Relaxed structures from a DFT study of the etch step *Ti + *OH + HBr(g) → *Ti-Br + H2O(g) (HBr turning OH into H2O; once the site has reacted with 1 HBr) on bare anatase TiO2(101)

They can include metastable forms, forms that only their symmetry keeps from distorting, and reference structures, such as a clean host or a free molecule. Many lattices were held, and may come from another functional. Learned potentials proposed many of the starting structures, and made any amorphous part.

A slab (2 Br, 2 H, 96 O and 48 Ti atoms), relaxed in r2SCAN+rVV10 with the first 36 atoms held:
148
Lattice="11.3252 0 0 0 10.2475 0 0 0 30" pbc="T T F"
O 3.773 1.525 6
O 7.548 1.525 6
O 11.323 1.525 6
O 1.885 6.649 6
O 5.661 6.649 6
O 9.436 6.649 6
O 1.886 3.627 6.66
O 5.661 3.627 6.66
O 9.436 3.627 6.66
O 3.773 8.751 6.66
O 7.548 8.751 6.66
O 11.323 8.751 6.66
Ti 3.774 3.12 6.878
Ti 7.549 3.12 6.878
Ti 11.324 3.12 6.878
Ti 1.886 8.243 6.878
Ti 5.661 8.243 6.878
Ti 9.436 8.243 6.878
Ti 3.773 0.345 7.408
Ti 7.548 0.345 7.408
Ti 11.323 0.345 7.408
O 3.773 5.083 7.402
O 7.548 5.083 7.402
O 11.323 5.083 7.402
Ti 1.885 5.469 7.408
Ti 5.66 5.469 7.408
Ti 9.435 5.469 7.408
O 1.886 10.207 7.402
O 5.661 10.207 7.402
O 9.436 10.207 7.402
O 3.773 2.171 8.378
O 7.549 2.171 8.378
O 11.324 2.171 8.378
O 1.886 7.295 8.378
O 5.661 7.295 8.378
O 9.436 7.295 8.378
O 5.661 5.042 9.449
O 1.887 5.042 9.452
O 9.436 5.043 9.45
O 3.773 10.163 9.451
O 7.55 10.163 9.452
O 11.323 10.159 9.465
Ti 11.32 1.642 10.314
Ti 3.776 1.672 10.32
Ti 7.551 1.671 10.321
Ti 1.884 6.8 10.308
Ti 5.662 6.797 10.32
Ti 9.437 6.796 10.32
O 1.885 2.067 10.369
O 5.661 2.07 10.368
O 9.438 2.066 10.372
O 0 7.194 10.376
O 3.771 7.195 10.371
O 7.549 7.197 10.37
O -0.001 3.566 10.933
O 3.772 3.564 10.94
O 7.55 3.565 10.939
O 1.886 8.687 10.949
O 5.66 8.689 10.948
Ti 1.877 3.934 10.986
Ti 9.443 3.947 10.988
Ti 5.662 3.95 10.987
O 9.437 8.688 10.952
Ti 3.772 9.076 10.993
Ti 7.549 9.076 10.995
Ti 11.323 9.061 11.049
O 3.771 0.614 11.843
O 7.546 0.612 11.842
O 1.877 5.735 11.843
O 5.661 5.737 11.839
O 9.441 5.739 11.842
O 0.003 0.612 11.855
O 1.88 3.53 12.962
O 5.659 3.539 12.954
O 9.448 3.538 12.95
O 0.001 8.65 13.001
O 3.766 8.661 12.962
O 7.557 8.66 12.965
Ti 3.781 0.201 13.811
Ti 7.551 0.2 13.813
Ti 11.316 0.153 13.811
Ti 1.88 5.35 13.756
Ti 5.663 5.329 13.803
Ti 9.436 5.331 13.802
O 1.884 0.581 13.871
O 5.661 0.583 13.86
O 9.439 0.582 13.858
O 0.002 5.71 13.889
O 3.768 5.716 13.852
O 7.549 5.715 13.857
O 3.775 2.076 14.434
O 7.548 2.082 14.413
O 5.661 7.208 14.415
O 0.002 2.076 14.455
Ti 1.875 2.447 14.478
Ti 5.664 2.485 14.479
Ti 9.445 2.476 14.472
O 1.887 7.194 14.471
O 9.435 7.198 14.463
Ti 3.775 7.604 14.486
Ti 7.549 7.607 14.493
Ti 11.32 7.566 14.642
O 1.894 4.242 15.332
O 5.654 4.243 15.34
O 9.426 4.239 15.331
O 3.769 9.368 15.35
O 7.548 9.368 15.353
O 11.315 9.375 15.377
O 5.676 2.003 16.427
O 9.405 2.009 16.412
O 3.836 7.14 16.43
O 7.514 7.131 16.439
O 1.919 2.02 16.477
O 11.307 7.146 16.53
Ti 1.853 3.961 17.222
O 11.321 4.269 17.337
Ti 5.652 3.833 17.387
Ti 9.431 3.862 17.356
O 3.773 4.226 17.374
O 7.539 4.232 17.365
Ti 11.285 8.919 17.383
Ti 3.79 8.971 17.383
Ti 7.547 8.956 17.402
O 9.422 9.344 17.404
O 1.877 9.4 17.378
O 5.653 9.354 17.394
Ti 1.862 0.993 17.938
Ti 5.666 1.066 17.93
Ti 9.427 1.081 17.919
Ti 3.796 6.194 17.929
Ti 7.537 6.182 17.94
O 1.914 5.717 18.034
O 3.772 0.578 18.138
O 11.302 0.591 18.102
O 9.406 5.699 18.126
O 7.542 0.557 18.157
O 5.658 5.664 18.182
Ti 11.304 6.156 18.273
O 5.649 2.663 18.804
O 9.448 2.685 18.773
O 3.752 7.802 18.794
O 7.536 7.789 18.809
O 1.794 2.751 18.854
O 0.01 7.87 18.879
H 1.222 3.129 19.555
Br 0.138 5.1 20.536
Br 1.778 10.166 20.749
H 2.517 1.02 21.272

A slab (2 Br, 95 O and 48 Ti atoms), relaxed in r2SCAN+rVV10 with the first 36 atoms held:
145
Lattice="11.3252 0 0 0 10.2475 0 0 0 30" pbc="T T F"
O 3.773 1.525 6
O 7.548 1.525 6
O 11.323 1.525 6
O 1.885 6.649 6
O 5.661 6.649 6
O 9.436 6.649 6
O 1.886 3.627 6.66
O 5.661 3.627 6.66
O 9.436 3.627 6.66
O 3.773 8.751 6.66
O 7.548 8.751 6.66
O 11.323 8.751 6.66
Ti 3.774 3.12 6.878
Ti 7.549 3.12 6.878
Ti 11.324 3.12 6.878
Ti 1.886 8.243 6.878
Ti 5.661 8.243 6.878
Ti 9.436 8.243 6.878
Ti 3.773 0.345 7.408
Ti 7.548 0.345 7.408
Ti 11.323 0.345 7.408
O 3.773 5.083 7.402
O 7.548 5.083 7.402
O 11.323 5.083 7.402
Ti 1.885 5.469 7.408
Ti 5.66 5.469 7.408
Ti 9.435 5.469 7.408
O 1.886 10.207 7.402
O 5.661 10.207 7.402
O 9.436 10.207 7.402
O 3.773 2.171 8.378
O 7.549 2.171 8.378
O 11.324 2.171 8.378
O 1.886 7.295 8.378
O 5.661 7.295 8.378
O 9.436 7.295 8.378
O 7.549 10.167 9.446
O 1.887 5.03 9.465
O 5.658 5.037 9.452
O 9.439 5.037 9.452
O 3.774 10.168 9.451
O 11.323 10.168 9.452
Ti 3.776 1.672 10.319
Ti 7.549 1.673 10.318
Ti 11.323 1.67 10.319
Ti 1.888 6.779 10.306
Ti 5.662 6.792 10.32
Ti 9.438 6.792 10.32
O 1.886 2.075 10.368
O 5.661 2.073 10.369
O 9.438 2.073 10.369
O 0.003 7.188 10.376
O 3.77 7.188 10.376
O 7.549 7.193 10.368
O 1.886 8.686 10.927
O 5.659 8.69 10.933
O 9.439 8.69 10.933
O 0.001 3.563 10.959
O 3.772 3.563 10.96
O 7.549 3.565 10.956
Ti 1.886 3.929 11.029
Ti 5.661 3.951 10.999
Ti 9.437 3.951 10.998
Ti 0.003 9.071 10.992
Ti 3.767 9.073 10.991
Ti 7.547 9.072 10.985
O 0.016 0.62 11.846
O 3.758 0.621 11.846
O 7.55 0.614 11.835
O 5.664 5.734 11.841
O 9.433 5.734 11.841
O 1.886 5.722 11.851
O 0.008 8.67 12.946
O 3.767 8.67 12.946
O 7.55 8.666 12.943
O 1.886 3.506 13.032
O 5.643 3.533 12.969
O 9.455 3.532 12.969
Ti 3.775 0.212 13.806
Ti 7.547 0.21 13.798
Ti 11.322 0.213 13.805
O 5.657 0.604 13.848
O 9.442 0.605 13.848
Ti 1.888 5.306 13.766
Ti 5.666 5.322 13.813
Ti 9.436 5.321 13.814
O 1.887 0.608 13.912
O 0.005 5.702 13.856
O 3.769 5.702 13.856
O 7.549 5.701 13.859
O 7.549 2.087 14.422
O 1.887 7.204 14.418
O 5.663 7.207 14.402
O 9.436 7.207 14.401
O 0.005 2.069 14.527
O 3.769 2.069 14.527
Ti 5.661 2.487 14.506
Ti 9.431 2.485 14.505
Ti 0.004 7.596 14.464
Ti 3.767 7.595 14.463
Ti 7.549 7.609 14.47
Ti 1.884 2.444 14.646
O 3.781 9.36 15.322
O 7.549 9.365 15.322
O 11.316 9.36 15.322
O 1.885 4.276 15.384
O 5.659 4.251 15.353
O 9.439 4.252 15.353
O 5.723 2.013 16.443
O 9.378 2.014 16.443
O 3.807 7.132 16.4
O 7.55 7.121 16.419
O 11.292 7.132 16.401
O 1.886 2.102 16.702
Ti 1.887 3.898 17.263
Ti 3.833 8.974 17.335
Ti 11.265 8.975 17.335
O 1.887 9.394 17.339
O 5.684 9.354 17.323
O 9.413 9.355 17.322
Ti 5.659 3.847 17.402
Ti 9.44 3.848 17.403
O 7.549 4.231 17.388
O 3.775 4.252 17.379
O 11.323 4.252 17.38
Ti 7.549 8.945 17.381
Ti 5.686 1.071 17.948
Ti 9.413 1.071 17.947
Ti 0 6.212 17.921
Ti 3.774 6.212 17.92
Ti 7.549 6.179 17.928
O 3.824 0.555 18.099
O 11.274 0.555 18.097
O 1.887 5.784 18.064
O 7.549 0.529 18.198
O 5.668 5.683 18.158
O 9.431 5.683 18.158
Ti 1.887 0.781 18.272
O 5.649 2.673 18.81
O 9.448 2.673 18.809
O 3.818 7.825 18.758
O 7.549 7.79 18.79
O 11.28 7.826 18.757
Br 1.89 3.022 19.659
Br 1.883 10.033 20.481

A slab (2 Br, 95 O and 48 Ti atoms), relaxed in r2SCAN+rVV10 with the first 36 atoms held:
145
Lattice="11.3252 0 0 0 10.2475 0 0 0 30" pbc="T T F"
O 3.773 1.525 6
O 7.548 1.525 6
O 11.323 1.525 6
O 1.885 6.649 6
O 5.661 6.649 6
O 9.436 6.649 6
O 1.886 3.627 6.66
O 5.661 3.627 6.66
O 9.436 3.627 6.66
O 3.773 8.751 6.66
O 7.548 8.751 6.66
O 11.323 8.751 6.66
Ti 3.774 3.12 6.878
Ti 7.549 3.12 6.878
Ti 11.324 3.12 6.878
Ti 1.886 8.243 6.878
Ti 5.661 8.243 6.878
Ti 9.436 8.243 6.878
Ti 3.773 0.345 7.408
Ti 7.548 0.345 7.408
Ti 11.323 0.345 7.408
O 3.773 5.083 7.402
O 7.548 5.083 7.402
O 11.323 5.083 7.402
Ti 1.885 5.469 7.408
Ti 5.66 5.469 7.408
Ti 9.435 5.469 7.408
O 1.886 10.207 7.402
O 5.661 10.207 7.402
O 9.436 10.207 7.402
O 3.773 2.171 8.378
O 7.549 2.171 8.378
O 11.324 2.171 8.378
O 1.886 7.295 8.378
O 5.661 7.295 8.378
O 9.436 7.295 8.378
O 5.66 5.041 9.449
O 1.887 5.04 9.451
O 9.437 5.042 9.451
O 3.774 10.164 9.454
O 7.549 10.164 9.451
O 11.322 10.162 9.466
Ti 11.319 1.636 10.312
Ti 3.777 1.67 10.321
Ti 7.552 1.67 10.322
Ti 1.884 6.808 10.299
Ti 5.663 6.795 10.32
Ti 9.437 6.794 10.321
O 1.885 2.07 10.365
O 5.661 2.069 10.368
O 9.438 2.066 10.373
O 0.001 7.193 10.378
O 3.771 7.194 10.373
O 7.548 7.196 10.37
O 0 3.568 10.938
O 3.772 3.564 10.942
O 7.55 3.563 10.942
O 1.887 8.687 10.944
O 5.66 8.69 10.945
O 9.436 8.689 10.948
Ti 1.876 3.931 10.978
Ti 5.663 3.95 10.987
Ti 9.445 3.947 10.992
Ti 3.774 9.076 10.998
Ti 7.55 9.076 10.995
Ti 11.321 9.058 11.062
O 3.765 0.617 11.848
O 7.547 0.613 11.842
O 1.879 5.735 11.837
O 5.664 5.734 11.839
O 9.439 5.738 11.843
O 0.011 0.619 11.856
O 1.886 3.533 12.975
O 5.654 3.535 12.957
O 9.446 3.538 12.956
O 0.002 8.659 12.992
O 3.765 8.665 12.963
O 7.554 8.662 12.961
Ti 1.878 5.377 13.729
Ti 11.316 0.146 13.808
Ti 3.783 0.203 13.814
Ti 7.555 0.203 13.813
Ti 5.664 5.324 13.806
Ti 9.436 5.328 13.807
O 3.77 5.716 13.849
O 1.886 0.596 13.889
O 5.659 0.589 13.855
O 9.441 0.586 13.854
O 0.001 5.711 13.881
O 7.549 5.707 13.863
O 7.55 2.082 14.422
O 5.663 7.208 14.412
O 0.005 2.083 14.463
O 3.77 2.074 14.47
Ti 1.871 2.457 14.482
Ti 5.665 2.484 14.484
Ti 9.449 2.477 14.479
O 1.89 7.203 14.456
O 9.432 7.199 14.455
Ti 3.781 7.602 14.489
Ti 7.551 7.608 14.491
Ti 11.317 7.555 14.675
O 5.651 4.24 15.344
O 9.443 4.238 15.342
O 1.883 4.282 15.343
O 3.782 9.361 15.349
O 7.553 9.366 15.345
O 11.318 9.378 15.371
O 5.685 1.993 16.43
O 9.418 1.999 16.42
O 3.829 7.116 16.433
O 7.513 7.125 16.434
O 1.877 2.086 16.538
O 11.306 7.134 16.515
Ti 1.853 4.019 17.183
Ti 5.651 3.818 17.391
Ti 9.429 3.848 17.369
O 0.006 4.243 17.414
O 3.768 4.225 17.38
O 7.536 4.213 17.374
Ti 3.822 8.943 17.378
Ti 7.56 8.941 17.401
Ti 11.278 8.888 17.377
O 1.891 9.346 17.358
O 5.675 9.332 17.375
O 9.425 9.337 17.386
Ti 1.864 0.913 17.878
Ti 5.674 1.048 17.93
Ti 9.435 1.068 17.927
Ti 3.805 6.186 17.95
Ti 7.538 6.171 17.937
O 3.785 0.53 18.104
O 11.32 0.562 18.105
O 1.91 5.725 18.086
O 9.398 5.69 18.104
O 7.549 0.544 18.157
O 5.661 5.652 18.183
Ti 11.292 6.128 18.376
O 5.64 2.645 18.801
O 9.435 2.669 18.78
O 3.788 7.793 18.803
O 7.551 7.775 18.807
O 11.315 7.877 18.869
Br 1.952 2.654 19.612
Br 11.264 5.336 20.641
